Relaxed point defects in FePt2Li (P4/mmm)

Each is one defect in a periodic cell, named by the atoms that it adds and removes. Nearby atoms may have rearranged, and its site needn't be the most stable one. Unless it was free, the lattice is the bulk crystal's, which may come from another functional.

One Fe vacancy (Fe15Li16Pt32, net moment 61.9 μB), relaxed in r2SCAN:
63
Lattice="-5.7523 -5.7523 6.5219 -5.7523 5.7523 6.5219 -23.0093 0 13.0437" pbc="T T T"
Li -2.902 0 3.245
Li -2.876 -2.876 3.261
Li -5.752 0 3.261
Li -2.876 2.876 3.261
Pt -7.191 -1.436 4.909
Pt -7.191 1.436 4.909
Fe -8.627 -2.878 6.522
Fe -5.752 -2.946 6.522
Fe -11.505 0 6.522
Fe -8.706 0 6.522
Fe -5.752 0 6.522
Fe -8.627 2.878 6.522
Fe -5.752 2.946 6.522
Pt -7.191 -1.436 8.135
Pt -7.191 1.436 8.135
Pt -12.946 -1.441 8.201
Pt -10.063 -1.441 8.201
Pt -12.946 1.441 8.201
Pt -10.063 1.441 8.201
Li -14.381 -2.876 9.783
Li -11.505 -2.902 9.799
Li -17.257 0 9.783
Li -14.407 0 9.799
Li -11.505 0 9.789
Li -14.381 2.876 9.783
Li -11.505 2.902 9.799
Pt -18.693 -1.438 11.431
Pt -15.821 -1.438 11.431
Pt -12.917 -1.412 11.424
Pt -10.092 -1.412 11.424
Pt -18.693 1.438 11.431
Pt -15.821 1.438 11.431
Pt -12.917 1.412 11.424
Pt -10.092 1.412 11.424
Fe -17.257 -2.954 13.044
Fe -20.135 -2.874 13.044
Fe -20.203 0 13.044
Fe -17.257 0 13.044
Fe -14.311 0 13.044
Fe -20.135 2.874 13.044
Fe -17.257 2.954 13.044
Pt -24.422 -1.412 14.664
Pt -21.597 -1.412 14.664
Pt -18.693 -1.438 14.657
Pt -15.821 -1.438 14.657
Pt -24.422 1.412 14.664
Pt -21.597 1.412 14.664
Pt -18.693 1.438 14.657
Pt -15.821 1.438 14.657
Li -23.009 -2.902 16.289
Li -23.009 0 16.298
Li -20.107 0 16.289
Li -23.009 2.902 16.289
Pt -24.451 -1.441 17.887
Pt -21.568 -1.441 17.887
Pt -24.451 1.441 17.887
Pt -21.568 1.441 17.887
Pt -27.323 -1.436 17.953
Pt -27.323 1.436 17.953
Fe -25.808 0 19.566
Pt -27.323 -1.436 21.179
Pt -27.323 1.436 21.179
Li -31.612 0 22.842
